Relaxed structures: Mn3Ru on amorphous HfSiO4

The learned potential PET-MAD made the oxide and the electrode by melting and quenching. DFT then relaxed the atoms toward forces of 0.1 eV/Å.

A periodic stack of oxide and electrode (Hf19Mn74O76Ru24Si19), relaxed in r2SCAN:
212
Lattice="10.5 0 0 0 10.5 0 0 0 26.9818" pbc="T T T"
Si 0.588 1.607 0.341
O 2.975 9.086 0.386
O 8.3 7.3 0.513
O 6.022 8.898 0.762
Hf 10.44 7.743 0.873
O 4.155 3.798 1.347
O 6.712 4.872 1.334
Hf 6.656 0.711 1.438
O 4.593 6.48 1.367
Si 7.374 8.316 1.447
O 0.997 6.296 1.587
O 4.518 0.714 1.709
O 8.172 9.721 1.65
Si 5.095 5.025 1.804
O 0.757 1.338 1.925
O 0.491 9.323 1.921
Hf 2.462 10.328 1.952
O 9.775 4.451 2.385
O 8.506 1.603 2.467
O 6.258 2.405 2.484
Hf 8.003 3.579 2.592
Hf 4.332 2.419 2.843
Si 0.187 5.7 2.893
O 7.151 7.635 2.901
O 9.626 7.005 2.966
Hf 9.757 0.135 3.106
O 2.888 8.818 3.119
O 4.95 4.774 3.452
O 2.814 1.062 3.606
Si 8.444 7.658 3.933
O 1.002 5.587 4.245
O 8.894 9.157 4.211
O 7.776 4.197 4.375
O 4.566 7.189 4.396
Si 3.526 8.425 4.543
O 0.084 0.771 4.729
O 4.747 1.99 4.789
Si 4.668 5.636 4.845
Si 3.674 0.819 5.035
O 4.267 9.796 5.045
O 8.181 6.679 5.181
O 3.383 5.066 5.638
Si 7.518 5.239 5.587
O 2.427 7.907 5.637
O 5.946 5.449 5.788
Hf 1.646 6.078 6.149
O 10.402 3.305 6.246
O 2.683 0.985 6.301
Hf 0.643 1.492 6.474
O 10.295 5.74 6.897
O 8.054 4.6 6.984
Si 9.694 4.226 7.428
O 9.674 1.101 7.72
Ru 3.236 7.963 7.778
Ru 3.458 5.028 7.991
Mn 3.267 0.204 8.114
Ru 9.175 8.057 8.344
Mn 1.217 8.584 8.492
Ru 7.069 9.892 8.552
Mn 10.489 6.141 8.79
Mn 9.94 10.198 8.83
Mn 7.277 5.052 8.929
Ru 3.62 2.423 8.958
Mn 4.799 9.216 9.023
Mn 10.327 2.071 9.252
Ru 1.446 3.944 9.286
Ru 6.749 7.514 9.348
Mn 1.71 0.03 9.379
Mn 5.292 4.274 9.381
Mn 2.057 6.435 9.392
Mn 5.736 1.341 9.472
Mn 4.473 6.599 9.489
Mn 9.479 3.997 9.734
Ru 8.067 1.212 10.193
Mn 8.7 6.525 10.343
Mn 4.003 0.204 10.448
Mn 8.512 9.1 10.378
Mn 6.956 3.299 10.513
Mn 2.844 8.453 10.458
Ru 0.269 8.077 10.59
Mn 3.254 4.57 10.68
Ru 2.055 1.921 10.939
Mn 6.372 9.949 10.897
Mn 10.235 0.545 11.093
Mn 0.668 5.588 11.123
Mn 4.553 2.635 11.259
Ru 6.058 5.767 11.29
Mn 5.048 8.197 11.277
Mn 8.541 4.735 11.613
Mn 0.275 3.289 11.73
Mn 3.364 6.535 11.767
Mn 1.743 10.005 11.77
Mn 7.369 7.921 11.905
Mn 6.211 1.345 12.093
Ru 8.687 2.346 12.532
Mn 8.137 10.446 12.533
Mn 10.034 9.286 12.597
Mn 6.458 3.709 12.704
Ru 9.645 6.785 12.71
Mn 1.49 7.53 12.744
Ru 3.811 0.707 12.824
Mn 4.311 4.531 12.848
Mn 2.78 2.938 12.944
Mn 1.726 4.998 12.898
Mn 0.516 1.448 13.236
Ru 3.642 8.776 13.3
Mn 7.428 5.829 13.383
Mn 5.408 7.091 13.364
Mn 5.98 9.646 13.374
Mn 9.631 4.427 13.622
Mn 7.978 8.271 13.977
Ru 1.383 9.857 14.107
Mn 5.129 2.49 14.256
Ru 3.301 6.27 14.392
Mn 7.238 1.348 14.453
Mn 1.053 3.387 14.479
Mn 5.681 5.095 14.655
Mn 0.682 5.898 14.672
Mn 9.248 10.239 14.735
Mn 7.638 3.843 14.775
Mn 10.256 8.105 14.754
Mn 2.771 1.598 14.886
Mn 9.498 2.321 14.934
Mn 4.722 0.132 15.085
Mn 3.417 3.926 15.208
Mn 8.842 6.127 15.239
Mn 6.603 7.096 15.374
Mn 2.009 7.935 15.434
Mn 0.767 1.152 15.629
Mn 4.505 8.213 15.633
Mn 6.764 9.549 15.633
Mn 9.971 4.314 16.116
Mn 2.745 9.913 16.316
Mn 5.539 3.445 16.355
Mn 8.607 8.331 16.445
Mn 2.068 5.433 16.483
Mn 8.623 0.618 16.625
Mn 6.283 1.159 16.602
Mn 4.029 1.898 16.682
Mn 7.9 2.809 16.664
Mn 1.748 3.226 16.671
Ru 4.505 5.859 16.663
Ru 0.232 9.613 16.825
Ru 7.121 5.229 16.881
Ru 0.239 6.979 16.858
Mn 6.243 7.748 17.405
Ru 4.941 9.847 17.416
Mn 2.196 1.089 17.533
Ru 10.195 2.194 17.455
Ru 2.97 7.706 17.5
Mn 7.757 9.643 17.891
O 6.921 6.452 18.986
O 7.951 9.176 19.782
Si 7.674 7.542 19.93
O 5.25 10.23 20.11
O 3.558 5.956 20.735
O 8.992 6.962 20.713
O 6.399 4.015 20.853
Hf 5.523 5.826 20.871
O 6.447 7.656 21.061
Si 4.165 0.221 21.163
O 9.023 3.203 21.194
O 2.724 10.035 21.15
O 0.993 6.55 21.304
Hf 6.859 9.889 21.347
O 7.229 1.338 21.396
O 0.031 9.062 21.43
O 4.012 1.798 21.497
Si 7.42 2.97 21.497
Si 10.227 7.489 21.6
O 1.944 4.053 21.66
Si 2.283 5.63 21.668
O 0.881 1.552 22.396
Hf 1.329 10.031 22.507
O 4.995 10.063 22.558
Hf 2.719 2.596 22.73
O 5.361 5.786 22.823
Hf 9.703 2.549 22.907
O 7.831 8.99 22.906
O 7.585 3.172 23.16
O 2.564 5.973 23.267
O 9.971 7.42 23.287
O 1.995 8.627 23.807
O 3.03 0.662 23.897
Si 8.578 8.107 24.012
Si 4.594 0.106 24.068
O 3.61 3.619 24.105
O 0.085 3.74 24.187
O 5.623 1.263 24.426
O 8.783 1.337 24.396
O 0.524 0.058 24.511
Hf 4.437 5.389 24.453
O 8.027 6.784 24.72
Hf 1.393 6.869 24.694
Hf 6.979 2.538 25.037
Si 9.583 0.173 25.226
O 8.889 9.21 25.209
O 4.333 9.477 25.211
O 6.043 4.278 25.375
Hf 2.25 9.818 25.568
Si 10.212 4.154 25.729
O 3.123 6.66 25.661
O 5.654 6.697 25.759
O 8.58 4.042 25.936
O 0.166 5.698 25.879
O 0.863 8.293 26.139
Hf 7.324 5.725 26.214
O 9.849 0.699 26.735
O 1.975 0.903 26.812
O 7.036 1.568 26.792
O 0.422 3.121 26.772
Hf 4.45 7.795 26.922

A periodic stack of oxide and electrode (Hf19Mn74O76Ru24Si19), relaxed in r2SCAN:
212
Lattice="10.5 0 0 0 10.5 0 0 0 26.7303" pbc="T T T"
O 4.42 7.811 0.01
Hf 9.708 4.339 0.23
O 2.284 10.023 0.323
O 4.946 0.379 0.361
O 1.152 3.938 0.371
O 8.681 0.651 0.504
O 1.505 7.14 0.486
O 3.56 4.883 0.66
O 3.225 2.223 0.93
O 7.37 8.418 0.903
Hf 5.562 9.044 1.018
Si 2.539 3.729 1.128
Hf 0.975 8.96 1.29
Hf 8.397 6.924 1.606
O 9.647 2.707 1.845
O 5.862 3.452 1.795
Si 9.393 1.123 1.871
Hf 4.979 1.753 1.989
O 6.716 5.976 2.143
O 0.2 0.232 2.234
O 9.352 5.09 2.156
O 6.266 0.173 2.48
O 2.355 3.811 2.723
O 9.91 7.957 2.657
O 4.589 8.63 2.705
Si 6.242 4.626 2.87
O 2.143 9.465 3.238
O 8.521 0.983 3.259
Hf 9.316 3.728 3.726
O 7.733 8.846 3.705
Si 7.323 10.426 3.668
O 4.449 1.779 3.827
O 7.411 3.98 3.784
O 4.978 4.913 3.872
Si 3.541 8.816 3.87
Si 9.231 8.29 4.126
Si 1.733 3.645 4.176
Hf 0.936 0.189 4.323
O 0.888 2.227 4.278
O 0.557 4.754 4.395
O 3.076 7.379 4.482
O 9.899 9.599 4.769
O 9.111 6.921 4.977
O 6.836 0.369 5.146
O 4.002 9.833 5.079
O 2.907 3.865 5.243
Si 4.421 4.457 5.307
Hf 5.079 1.369 5.709
O 9.197 3.758 5.863
O 5.359 3.357 6.021
Si 3.059 6.936 6.036
O 1.57 9.736 6.004
O 4.247 5.804 6.255
Hf 10.306 5.358 6.398
O 3.223 1.13 6.47
O 1.616 6.428 6.495
Mn 8.169 6.997 6.672
Si 3.109 9.911 6.664
O 3.578 8.232 6.851
Mn 7.359 10.354 6.979
Mn 0.505 9.609 7.673
Mn 8.843 3.569 7.902
Mn 9.477 7.516 8.045
Ru 6.874 8.349 8.001
Ru 5.8 3.22 8.188
Mn 5.755 0.196 8.277
Mn 4.644 5.947 8.327
Mn -0.001 1.111 8.38
Mn 3.721 1.16 8.356
Ru 7.418 5.477 8.401
Ru 8.013 1.476 8.532
Mn 1.05 6.54 8.457
Mn 4.482 8.842 8.498
Ru 0.921 3.768 8.752
Mn 2.01 9.7 8.983
Mn 8.915 9.736 9.083
Mn 2.884 5.113 9.305
Mn 9.597 5.246 9.45
Mn 3.609 3.061 9.647
Mn 1.96 1.432 9.665
Mn 5.652 7.167 9.856
Mn 8.207 7.51 9.871
Mn 5.584 1.655 10.044
Mn 5.346 4.837 9.999
Ru 3.05 7.572 9.965
Mn 9.724 2.74 10.13
Ru 0.327 8.115 10.107
Ru 7.383 3.333 10.273
Mn 6.705 9.597 10.258
Mn 4.021 10.356 10.377
Ru 10.437 0.426 10.699
Mn 1.027 5.75 10.796
Mn 7.945 0.958 10.933
Mn 7.277 5.638 11.005
Ru 1.397 3.19 11.38
Mn 8.99 9.135 11.388
Mn 3.366 5.033 11.487
Mn 3.437 1.824 11.607
Ru 1.895 9.701 11.571
Mn 9.322 6.563 11.705
Mn 5.097 3.292 11.775
Ru 4.841 8.551 11.791
Mn 7.074 7.809 11.894
Ru 9.51 4.26 12.019
Mn 5.73 0.55 12.063
Mn 5.282 6.085 12.258
Mn 2.779 7.231 12.26
Mn 9.663 1.703 12.583
Mn 0.464 7.783 12.633
Ru 7.184 2.458 12.868
Mn 1.385 5.387 12.963
Mn 7.728 10.188 12.966
Mn 3.845 10.306 12.979
Mn 10.222 10.111 13.341
Ru 1.746 1.245 13.372
Mn 3.014 3.548 13.379
Ru 7.589 5.505 13.465
Mn 8.724 7.965 13.508
Mn 0.532 3.4 13.827
Mn 5.537 4.186 13.794
Mn 4.568 1.919 13.908
Mn 3.647 5.68 13.914
Mn 6.34 8.24 13.943
Mn 1.889 9.14 13.886
Mn 3.989 8.081 14.163
Mn 5.911 0.095 14.523
Mn 8.764 3.53 14.474
Ru 10.018 5.858 14.486
Mn 1.733 7.02 14.566
Mn 8.313 0.954 14.707
Mn 10.312 1.572 15.074
Mn 10.274 8.369 15.236
Mn 3.581 10.317 15.192
Mn 6.583 2.506 15.343
Ru 5.545 6.355 15.268
Mn 7.935 6.993 15.423
Mn 7.807 9.25 15.421
Ru 1.939 4.71 15.547
Mn 2.315 2.099 15.646
Mn 1.108 10.336 15.566
Ru 4.31 3.733 15.702
Mn 7.044 4.572 15.783
Mn 5.229 8.958 15.998
Mn 3.419 6.593 16.158
Mn 4.675 1.388 16.278
Mn 0.156 3.516 16.25
Mn 2.553 8.52 16.294
Mn 8.546 2.471 16.554
Mn 0.644 6.733 16.581
Mn 9.573 10.2 16.614
Ru 6.998 0.525 16.759
Ru 9.053 5.167 16.751
Mn 2.723 0.376 17.146
Ru 8.983 7.852 17.311
Ru 0.553 1.42 17.403
Mn 0.706 8.905 17.587
O 0.693 8.864 19.566
O 0.207 1.114 19.816
O 10.164 3.686 20.448
Si 0.231 10.125 20.487
O 7.688 4.75 20.612
O 9.885 6.376 20.605
O 4.808 2.88 20.658
Si 0.456 2.365 20.912
O 2.069 2.595 20.901
Si 9.242 4.939 21.005
O 9.347 9.48 21.163
Si 3.562 2.27 21.479
Hf 5.977 4.262 21.494
Hf 0.542 7.682 21.558
O 3.687 0.667 21.691
O 2.583 7.949 21.832
O 1.208 9.926 21.785
O 4.709 5.674 21.899
O 10.327 1.643 22.236
O 1.291 5.921 22.541
O 9.382 4.86 22.642
Hf 3.048 9.759 22.846
O 3.708 3.038 22.924
O 6.882 0.034 23.031
Hf 3.308 6.491 22.988
Hf 8.539 9.401 22.976
O 7.325 7.842 23.219
O 6.655 3.847 23.257
O 1.036 3.481 23.394
Si 0.311 4.889 23.399
O 10.148 8.045 23.42
O 4.568 8.135 23.468
Hf 0.567 1.669 24.085
Si 6.032 7.814 24.197
O 1.94 0.127 24.282
O 4.53 0.346 24.368
Si 6.145 0.148 24.457
O 9.313 0.159 24.475
Si 3.453 3.439 24.466
O 3.239 5.061 24.553
O 2.182 7.411 24.686
O 0.088 5.362 24.927
O 5.897 6.345 24.89
O 2.354 2.437 25.146
Hf 6.363 4.376 25.086
O 6.296 9.143 25.184
O 7.052 1.226 25.321
O 4.798 3.16 25.343
Hf 0.217 7.409 25.369
O 9.746 2.326 25.544
Si 8.646 1.097 25.67
Hf 3.274 0.793 26.015
O 7.858 4.026 26.223
Hf 3.14 6.485 26.311
O 10.261 8.947 26.516
O 9.297 6.396 26.667

A periodic stack of oxide and electrode (Hf19Mn74O76Ru24Si19), relaxed in r2SCAN:
212
Lattice="10.5 0 0 0 10.5 0 0 0 26.5331" pbc="T T T"
Hf 1.645 2.891 0.132
O 4.001 5.92 0.162
Hf 0.241 6.667 0.374
O 10.264 2.516 0.461
O 1.691 8.05 0.61
Si 2.567 9.41 0.598
O 8.559 10.118 0.698
O 6.036 7.63 1.19
Si 5.599 9.197 1.234
O 9.343 7.524 1.348
O 1.75 0.141 1.358
O 3.985 9.22 1.426
O 2.743 2.904 1.823
O 0.654 5.273 1.799
Hf 4.909 6.183 1.804
O 8.043 3.279 1.858
O 5.241 3.999 2.144
Hf 8.68 9.057 2.414
O 6.514 9.742 2.465
Si 4.051 2.878 2.689
Si 6.826 3.927 2.684
O 4.96 1.574 2.797
Si 1.087 0.165 2.882
O 6.905 5.564 2.894
O 10.479 9.518 3.014
O 3.682 6.622 3.248
O 0.35 1.563 3.268
Si 0.405 5.396 3.369
O 8.194 0.631 3.804
O 9.323 5.267 3.768
Hf 9.138 2.308 3.875
O 8.095 7.72 3.922
O 2.334 10.421 3.903
Hf 6.137 0.601 4.03
O 1.103 6.73 3.961
O 7.033 3.193 4.101
Si 7.971 6.16 4.081
O 3.677 3.386 4.197
O 1.045 4.11 4.18
Si 2.643 6.814 4.485
O 4.85 9.73 4.563
Si 2.425 4.018 5.032
Si 3.304 9.713 4.979
O 2.841 8.189 5.273
O 2.838 5.524 5.48
O 7.397 5.557 5.499
O 5.903 1.653 5.799
O 8.953 2.678 5.822
O 2.323 3.002 6.29
Hf 7.073 3.567 6.275
O 3.229 0.093 6.359
Hf 4.163 2 6.817
O 5.208 3.77 7.091
Ru 7.662 6.59 7.415
Ru 9.22 2.79 7.996
Mn 1.462 2.999 8.011
Mn 3.635 9.877 8.098
Mn 9.634 6.777 8.544
Mn 2.844 4.965 8.704
Ru 5.738 5.776 8.737
Mn 8.23 4.777 8.792
Ru 5.516 8.717 8.756
Ru 8.096 8.934 8.769
Ru 1.507 0.725 8.891
Mn 5.324 3.439 9.007
Mn 0.254 4.435 8.954
Mn 4.626 0.937 9.109
Mn 3.674 7.083 9.137
Ru 0.172 8.948 9.072
Ru 9.331 0.705 9.327
Mn 1.389 6.614 9.332
Mn 6.688 0.382 9.694
Mn 2.971 2.851 9.651
Mn 2.51 8.925 9.662
Mn 7.114 2.466 9.803
Mn 7.733 6.91 9.997
Mn 0.875 2.394 10.51
Mn 4.137 4.736 10.639
Ru 9.185 3.36 10.709
Mn 1.796 4.756 10.744
Mn 5.466 7.116 10.672
Ru 9.871 5.989 10.803
Mn 4.655 9.786 10.756
Mn 2.842 0.703 10.903
Ru 6.67 4.802 10.993
Mn 6.938 8.932 11.01
Mn 5.023 1.942 11.07
Mn 9.21 8.745 11.07
Mn 0.496 10.387 11.127
Mn 3.051 6.875 11.23
Mn 0.907 7.903 11.207
Mn 8.472 0.642 11.496
Mn 2.792 9.234 12.048
Mn 2.661 2.757 12.094
Mn 6.333 0.433 12.223
Mn 7.355 2.683 12.357
Mn 7.141 6.922 12.422
Mn 10.052 1.831 12.512
Mn 0.367 4.044 12.46
Mn 4.975 6.043 12.611
Mn 5.007 8.577 12.614
Mn 8.618 5.085 12.653
Ru 4.995 3.553 12.822
Mn 9.556 7.41 12.831
Mn 1.156 6.246 12.902
Mn 2.847 4.809 13.024
Ru 1.615 0.727 13.213
Mn 7.727 9.039 13.183
Mn 9.744 9.959 13.321
Ru 4.145 1.005 13.351
Mn 1.072 8.625 13.378
Mn 3.212 7.154 13.606
Mn 6.752 4.775 13.929
Mn 8.057 1.025 14.05
Mn 8.949 3.402 14.069
Mn 1.207 3.165 14.255
Mn 6.149 2.186 14.394
Mn 10.2 5.53 14.438
Mn 5.76 7.412 14.505
Ru 5.972 9.977 14.468
Mn 8.003 6.703 14.638
Ru 3.287 9.371 14.577
Mn 4.454 5.213 14.814
Mn 10.28 1.47 14.855
Mn 3.646 3.033 14.899
Mn 9.614 8.124 15.027
Mn 2.076 5.215 15.322
Mn 0.864 9.924 15.322
Mn 1.39 7.567 15.451
Mn 2.238 1.173 15.764
Mn 3.751 7.128 15.887
Mn 4.421 0.637 16
Mn 8.402 2.406 16.037
Mn 9.011 10.195 15.954
Ru 8.269 4.806 16.081
Mn 10.495 3.594 16.173
Ru 5.966 3.642 16.251
Mn 6.042 6.091 16.339
Ru 7.351 8.461 16.274
Ru 6.876 0.764 16.458
Mn 5.083 8.868 16.496
Mn 2.116 3.24 16.74
Ru 10.321 6.152 16.731
Mn 0.264 1.216 16.86
Mn 4.183 2.382 17.05
Mn 3.795 4.96 16.967
Ru 2.597 9.219 16.967
Ru 0.059 8.752 17.213
Mn 2.216 6.604 17.581
Mn 1.352 4.762 18.078
Ru 4.602 7.187 18.055
O 0.903 8.853 19.508
Si 1.2 7.193 19.611
O 1.069 4.458 19.753
O 10.159 6.68 19.996
O 6.546 10.256 20.025
O 3.759 0.439 20.146
O 9.204 10.096 20.184
O 6.974 5.142 20.562
O 1.15 0.639 20.654
O 4.718 8.535 20.672
Si 0.236 9.797 20.672
Si 5.05 10.121 20.703
O 2.831 2.825 20.784
Si 7.815 9.527 20.758
O 7.705 7.917 20.935
Si 2.617 1.269 20.965
Hf 8.614 6.062 21.024
O 2.055 6.987 21.102
Hf 2.099 4.632 21.424
O 4.003 5.367 21.375
Hf 5.747 4.619 22.013
O 9.155 4.336 22.078
O 0.159 8.98 22.07
O 5.215 0.25 22.203
Hf 4.136 7.386 22.2
O 8.72 1.597 22.313
O 6.396 2.829 22.329
O 7.62 9.833 22.379
O 0.62 2.706 22.51
O 2.711 1.128 22.683
Si 9.506 2.886 22.702
O 0.757 5.635 22.741
O 5.918 6.5 22.767
O 2.813 8.952 22.832
Hf 6.911 1.16 23.136
O 8.564 6.604 23.076
Hf 1.239 7.641 23.089
Hf 7.151 8.086 23.315
O 2.679 3.773 23.357
Si 1.905 2.36 23.471
O 5.22 8.68 23.695
O 3.004 6.613 23.759
Hf 3.942 10.224 23.942
Hf 9.773 5.392 24.084
O 5.14 4.308 24.172
O 9.306 3.316 24.299
O 5.148 1.493 24.442
O 0.226 7.098 24.811
O 1.616 1.847 24.937
O 7.811 0.925 25.002
Hf 3.341 5.095 25.014
O 7.837 8.761 24.999
Si 5.216 2.97 25.176
O 2.992 9.862 25.631
O 1.483 4.701 25.782
O 3.789 3.195 25.934
Si 7.633 10.094 25.928
O 6.577 3.162 26.017
O 9.191 5.172 26.063
Hf 8.604 3.246 26.288
O 6.041 9.99 26.419

A periodic stack of oxide and electrode (Hf19Mn74O76Ru24Si19), relaxed in r2SCAN:
212
Lattice="10.5 0 0 0 10.5 0 0 0 26.1656" pbc="T T T"
O 9.014 2.378 0.03
Si 0.062 2.155 0.344
O 6.432 2.813 0.33
O 3.676 3.539 0.416
O 3.464 10.381 0.398
O 0.455 0.592 0.452
Hf 4.731 1.797 0.489
O 9.809 7.095 0.652
Si 7.878 3.106 0.932
O 8.219 4.663 1.073
O 1.708 5.045 1.125
O 7.005 7.659 1.078
Hf 1.097 6.912 1.54
O 9.303 9.458 1.466
O 3.467 6.802 1.579
Si 0.182 10.17 1.748
O 0.381 2.759 1.835
O 1.578 9.237 1.847
O 5.709 1.111 2.101
O 3.04 1.477 2.074
Hf 8.372 6.353 2.06
Si 3.068 10.252 2.104
Hf 2.424 3.46 2.168
O 4.387 9.329 2.404
O 8.077 2.331 2.469
O 3.791 4.63 3.03
O 10.208 6.261 2.958
Si 3.675 6.24 3.128
O 0.159 0.475 3.157
Si 6.743 1.619 3.2
O 7.473 5.333 3.577
O 7.868 7.943 3.603
Hf 5.798 8.715 3.552
O 2.163 6.616 3.716
Hf 10.253 2.477 3.84
O 1.241 3.95 3.777
O 4.933 6.979 3.801
O 7.203 0.187 3.942
O 2.65 10.305 3.885
O 6.242 2.614 4.325
Hf 0.636 5.638 4.709
O 9.444 4.088 4.788
O 10.33 8.52 4.842
Si 8.792 8.007 4.946
Si 8.106 5.024 4.988
O 4.948 9.557 5.107
Hf 0.774 10.319 5.104
O 1.117 1.86 5.195
Si 3.646 10.489 5.233
O 9.345 0.842 5.287
Si 7.88 0.181 5.481
O 8.954 6.433 5.486
O 3.973 1.528 5.632
O 7.983 9.09 5.878
O 7.18 4.396 6.144
O 2.442 9.982 6.239
Hf 5.732 2.825 6.268
O 4.123 3.981 6.338
O 1.443 4.747 6.272
O 6.913 1.005 6.454
Hf 2.428 2.923 6.49
Ru 1.73 5.839 7.984
Ru 7.96 4.379 8.145
Ru 2.344 0.269 8.228
Ru 4.018 4.335 8.484
Ru 6.776 1.044 8.552
Ru 5.766 8.777 8.655
Ru 1.689 8.22 8.869
Ru 0.036 4.029 8.967
Ru 6.168 6.256 8.983
Mn 3.68 6.813 8.974
Mn 2.011 2.621 9.11
Ru 4.443 1.425 9.196
Mn 5.97 3.437 9.226
Mn 0.419 0.073 9.364
Mn 8.487 2.588 9.589
Mn 8.704 6.079 9.558
Ru 9.748 8.589 9.648
Mn 3.705 9.268 9.653
Mn 0.329 6.309 9.908
Mn 8.389 0.278 10.06
Mn 2.36 5.11 10.137
Mn 10.454 1.796 10.328
Mn 5.915 10.183 10.502
Mn 7.198 4.611 10.613
Mn 3.646 3.208 10.655
Mn 4.711 5.417 10.703
Mn 5.186 7.657 10.715
Ru 2.474 0.911 10.822
Ru 7.531 8.063 10.776
Mn 6.746 1.998 11.022
Mn 9.508 4.228 11.004
Mn 2.533 7.221 11.041
Mn 1.324 9.326 11.232
Ru 1.394 3.37 11.631
Mn 4.79 1.15 11.787
Mn 10.341 7.764 11.829
Mn 9.434 10.009 11.792
Mn 8.832 6.139 11.93
Mn 3.787 9.245 11.912
Mn 8.763 2.001 12.043
Mn 5.419 3.623 11.963
Mn 0.917 5.711 12.1
Mn 6.533 6.243 12.293
Mn 7.184 10.426 12.321
Ru 0.561 1.152 12.671
Mn 7.656 3.933 12.759
Mn 3.097 5.011 12.783
Mn 4.312 6.865 12.808
Mn 5.816 8.747 12.788
Ru 3.326 2.525 13.149
Mn 9.979 4.248 13.195
Mn 2.43 10.258 13.242
Ru 8.214 8.286 13.335
Mn 2.063 7.591 13.35
Mn 0.311 9.196 13.63
Ru 6.653 1.893 13.654
Mn 4.675 0.346 13.912
Mn 5.325 4.606 13.957
Mn 8.007 5.669 14.195
Ru 10.202 6.794 14.227
Ru 8.811 0.152 14.28
Mn 1.118 2.962 14.307
Mn 1.507 5.209 14.404
Mn 9.31 2.447 14.475
Mn 4.11 8.65 14.537
Ru 6.054 6.977 14.695
Mn 6.528 9.881 14.811
Mn 0.6 0.659 15.104
Mn 2.81 1.31 15.093
Mn 3.63 6.289 15.054
Mn 7.48 3.701 15.16
Mn 2.126 9.371 15.275
Ru 3.238 3.806 15.469
Mn 9.821 4.591 15.551
Mn 5.248 2.285 15.662
Mn 10.175 8.865 15.838
Mn 1.538 7.021 15.932
Mn 8.121 7.788 15.867
Mn 7.583 1.49 16.107
Mn 5.488 4.735 16.21
Mn 4.293 10.482 16.347
Mn 7.659 5.593 16.603
Mn 5.873 8.736 16.589
Mn 9.801 0.819 16.704
Ru 1.081 2.559 16.691
Mn 9.831 6.424 16.71
Mn 7.999 9.793 16.687
Mn 1.366 4.97 16.796
Mn 9.184 3.251 16.973
Ru 3.384 8.191 16.982
Mn 1.821 0.074 17.117
Mn 3.383 1.91 17.194
Mn 3.559 5.689 17.154
Mn 5.731 6.755 17.178
Mn 6.817 3.245 17.269
Mn 5.97 0.807 17.41
Mn 0.917 8.686 17.517
Mn 4.436 3.52 17.878
O 0.038 8.329 19.21
O 6.314 1.016 19.529
O 8.186 9.619 19.533
O 4.59 3.064 19.774
Si 9.6 9.309 20.206
Si 5.963 2.417 20.37
O 0.461 5.83 20.38
Si 6.901 10.212 20.357
Si 0.552 7.389 20.529
O 5.716 9.122 20.511
O 7.212 3.407 20.573
O 1.652 3.119 20.664
O 10.451 10.436 20.917
O 1.746 8.189 21.192
O 9.613 7.986 21.3
Hf 3.31 2.504 21.437
O 2.934 0.566 21.485
O 7.453 0.157 21.794
Hf 1.093 4.586 21.821
O 3.162 4.92 21.752
O 5.442 2.071 21.897
O 4.521 7.218 21.958
Si 5.616 8.404 21.972
Hf 1.497 10.016 22.133
O 7.064 7.8 22.296
Hf 7.235 3.976 22.498
Si 4.22 5.769 22.603
O 8.668 5.287 22.674
O 5.556 4.957 22.935
O 0.113 3.323 23.02
Hf 8.729 7.187 23.079
O 5.206 9.552 23.074
O 0.903 6.361 23.171
O 2.632 2.868 23.315
Hf 6.695 0.738 23.575
O 1.01 0.784 23.615
O 7.515 2.499 23.684
Si 1.155 2.381 23.819
O 2.397 8.709 23.779
O 3.385 6.146 24.039
Si 1.95 7.138 24.092
O 9.808 8.412 24.261
O 4.982 0.94 24.809
Hf 4.011 9.618 24.788
O 7.521 7.179 24.875
O 7.608 10.151 24.944
O 1.049 2.772 25.413
O 5.056 8.171 25.48
O 1.894 7.027 25.709
Hf 8.69 8.736 25.817
Si 6.226 7.121 25.886
Hf 3.508 5.54 26.144
O 5.481 5.717 26.062
